Relaxed structures from a DFT study of these cases:
- an inhibitor layer of C6H6 (bound by C6H6 → C6H5* + ½ H2) on bare W(110)
- a full inhibitor layer of C6H6 (bound by C6H6 → C6H5* + ½ H2) on bare W(110)

They can include metastable forms and reference structures, such as a clean host or a free molecule. Learned potentials proposed many of the starting structures, and made any amorphous part.

A slab (C36H30W84), relaxed in r2SCAN+rVV10 with the first 42 atoms held:
150
Lattice="12.9382 0 0 -5.9863 11.47 0 0 0 25" pbc="T T F"
W 3.862 0.273 6
W 11.586 0.819 6
W 6.373 1.365 6
W 1.159 1.912 6
W 8.883 2.458 6
W 3.669 3.004 6
W -1.545 3.55 6
W 6.179 4.096 6
W 0.965 4.643 6
W 8.69 5.189 6
W 3.476 5.735 6
W -1.738 6.281 6
W 5.986 6.827 6
W 0.772 7.374 6
W 8.497 7.92 6
W 3.283 8.466 6
W -1.931 9.012 6
W 5.793 9.558 6
W 0.579 10.104 6
W -4.635 10.651 6
W 3.09 11.197 6
W 0 0 8.235
W 7.724 0.546 8.235
W 2.51 1.092 8.235
W 10.235 1.639 8.235
W 5.021 2.185 8.235
W -0.193 2.731 8.235
W 7.531 3.277 8.235
W 2.317 3.823 8.235
W 10.042 4.37 8.235
W 4.828 4.916 8.235
W -0.386 5.462 8.235
W 7.338 6.008 8.235
W 2.124 6.554 8.235
W -3.09 7.101 8.235
W 4.635 7.647 8.235
W -0.579 8.193 8.235
W 7.145 8.739 8.235
W 1.931 9.285 8.235
W -3.283 9.832 8.235
W 4.441 10.378 8.235
W -0.772 10.924 8.235
W -1.734 6.238 10.445
W 0.764 7.388 10.443
W 3.115 11.201 10.428
W 3.859 0.278 10.497
W 11.596 0.818 10.479
W 6.366 1.363 10.464
W 1.159 1.899 10.486
W 8.878 2.482 10.466
W 3.648 3.026 10.48
W -1.546 3.52 10.464
W 6.174 4.083 10.469
W 0.977 4.647 10.492
W 8.68 5.184 10.473
W 3.478 5.743 10.48
W 6.001 6.834 10.482
W 8.523 7.926 10.49
W 3.277 8.461 10.482
W -1.922 9.001 10.467
W 5.805 9.566 10.466
W 0.583 10.113 10.468
W -4.63 10.623 10.467
W 7.73 0.511 12.595
W 2.521 1.105 12.642
W -0.427 5.397 12.576
W 7.314 5.994 12.611
W -3.04 7.06 12.645
W -0.558 8.199 12.593
W 4.392 10.375 12.625
W 10.215 1.651 12.665
W 5 2.235 12.687
W -0.188 2.716 12.664
W 7.509 3.318 12.656
W 2.306 3.853 12.677
W 4.795 4.989 12.691
W 2.016 6.601 12.728
W 4.653 7.689 12.66
W 1.948 9.303 12.654
W -3.252 9.872 12.728
W -0.777 10.912 12.704
W -5.922 11.466 12.689
W 10.008 4.371 12.815
W 7.068 8.754 12.798
C 11.982 1.173 14.224
C 6.492 0.681 14.269
C 3.013 5.416 14.287
C -3.706 8.139 14.302
C 10.69 0.46 14.45
H 4.141 7.355 14.445
C 6.339 2.133 14.456
C 4.277 6.172 14.527
H -0.644 7.125 14.511
C 1.419 7.931 14.536
H 4.748 10.744 14.485
C 7.874 7.671 14.62
H 7.286 2.738 14.653
C 7.338 10.052 14.837
H 7.732 6.623 14.925
C -3.242 9.381 14.899
C 10.039 4.758 14.973
C 6.948 8.671 15.037
C -4.175 10.435 14.967
C -0.292 11.252 15.046
C 5.144 2.554 15.13
H -0.75 4.976 15.121
C 0.11 7.727 15.066
H 3.284 8.889 15.111
H 0.075 10.249 15.2
C -0.415 1.907 15.345
H 0.635 2.189 15.332
H 5.015 3.605 15.333
H 1.442 4.305 15.313
H -2.239 9.472 15.282
H 6.646 10.751 15.284
H 7.92 4.553 15.361
C 2.441 4.721 15.415
C 2.267 8.669 15.413
H 6.007 8.45 15.521
H -3.938 11.369 15.469
C 9.899 0.88 15.586
H 8.913 0.441 15.706
C -1.698 5.007 15.667
C 8.895 4.734 15.806
C 4.919 5.995 15.818
C 4.707 0.294 15.932
C 4.398 1.628 15.915
H 5.861 6.497 16.008
C -0.278 8.101 16.346
C 10.418 1.723 16.533
H 3.606 2.023 16.541
C 11.759 2.165 16.456
C 3.064 4.669 16.634
H -1.79 11.096 16.616
H -1.28 7.862 16.684
C 1.881 9.065 16.694
C 4.329 5.283 16.822
C -1.631 5.258 17.032
C 8.941 4.953 17.176
C 0.621 8.757 17.182
H -0.751 2.702 17.292
H 2.595 9.592 17.318
H 9.81 2.014 17.381
H 2.578 4.176 17.469
H -0.668 5.46 17.491
H 8.023 4.913 17.754
H 4.83 5.195 17.779
C 10.152 5.232 17.804
H 0.333 9.037 18.189
H -2.744 5.418 18.871

A slab (C18H15W84), relaxed in r2SCAN+rVV10 with the first 42 atoms held:
117
Lattice="12.9382 0 0 -5.9863 11.47 0 0 0 25" pbc="T T F"
W 3.862 0.273 6
W 11.586 0.819 6
W 6.373 1.365 6
W 1.159 1.912 6
W 8.883 2.458 6
W 3.669 3.004 6
W -1.545 3.55 6
W 6.179 4.096 6
W 0.965 4.643 6
W 8.69 5.189 6
W 3.476 5.735 6
W -1.738 6.281 6
W 5.986 6.827 6
W 0.772 7.374 6
W 8.497 7.92 6
W 3.283 8.466 6
W -1.931 9.012 6
W 5.793 9.558 6
W 0.579 10.104 6
W -4.635 10.651 6
W 3.09 11.197 6
W 0 0 8.235
W 7.724 0.546 8.235
W 2.51 1.092 8.235
W 10.235 1.639 8.235
W 5.021 2.185 8.235
W -0.193 2.731 8.235
W 7.531 3.277 8.235
W 2.317 3.823 8.235
W 10.042 4.37 8.235
W 4.828 4.916 8.235
W -0.386 5.462 8.235
W 7.338 6.008 8.235
W 2.124 6.554 8.235
W -3.09 7.101 8.235
W 4.635 7.647 8.235
W -0.579 8.193 8.235
W 7.145 8.739 8.235
W 1.931 9.285 8.235
W -3.283 9.832 8.235
W 4.441 10.378 8.235
W -0.772 10.924 8.235
W 6.386 1.336 10.448
W 8.678 5.19 10.448
W 3.861 0.287 10.462
W 11.605 0.822 10.459
W 1.195 1.924 10.456
W 8.887 2.468 10.49
W 3.688 3.016 10.481
W -1.552 3.529 10.477
W 6.178 4.068 10.455
W 0.949 4.647 10.466
W 3.445 5.726 10.496
W -1.739 6.278 10.494
W 5.972 6.817 10.483
W 0.776 7.384 10.49
W 8.502 7.927 10.46
W 3.287 8.449 10.463
W -1.932 9.029 10.477
W 5.792 9.551 10.464
W 0.593 10.1 10.481
W -4.631 10.649 10.477
W 3.094 11.19 10.492
W 2.471 1.083 12.612
W 7.511 3.282 12.618
W -0.44 5.489 12.605
W 7.325 6.048 12.579
W 2.109 6.564 12.645
W -3.133 7.142 12.616
W 4.641 7.649 12.647
W 7.139 8.732 12.632
W -3.289 9.829 12.648
W 4.463 10.357 12.607
W 6.949 11.458 12.609
W 7.747 0.599 12.73
W 10.216 1.584 12.747
W 5.061 2.176 12.663
W -0.179 2.698 12.656
W 4.859 4.953 12.718
W 1.929 9.275 12.719
W -0.794 10.926 12.677
W 2.245 3.83 12.784
W 9.976 4.422 12.765
W -0.628 8.167 12.796
C -1.465 2.875 14.317
C 4.347 3.263 14.322
C 1.006 10.937 14.353
C 2.983 2.835 14.686
C 8.863 3.583 14.698
C -1.743 4.283 14.658
C 2.462 5.215 14.704
C -0.402 11.035 14.803
C 10.603 1.857 14.919
C 9.227 2.16 14.948
C 4.824 4.539 14.877
C 3.888 5.608 14.874
C -1.145 9.81 14.89
C 1.728 9.763 14.875
H 2.796 1.793 14.992
H 7.838 3.848 14.986
C 2.045 3.851 15.017
C 9.849 4.624 14.992
H -0.916 4.953 14.956
H 1.724 5.958 15.009
C -0.446 8.536 15.007
C 0.992 8.576 15.087
H 5.224 0.468 15.281
H -2.17 9.835 15.26
H 2.715 9.869 15.311
H 11.012 0.964 15.374
H 5.777 4.625 15.381
H 9.567 5.566 15.447
H 4.113 6.539 15.391
H 8.516 1.531 15.473
H 1.088 3.637 15.476
H -0.957 7.73 15.523
H 1.493 7.736 15.555
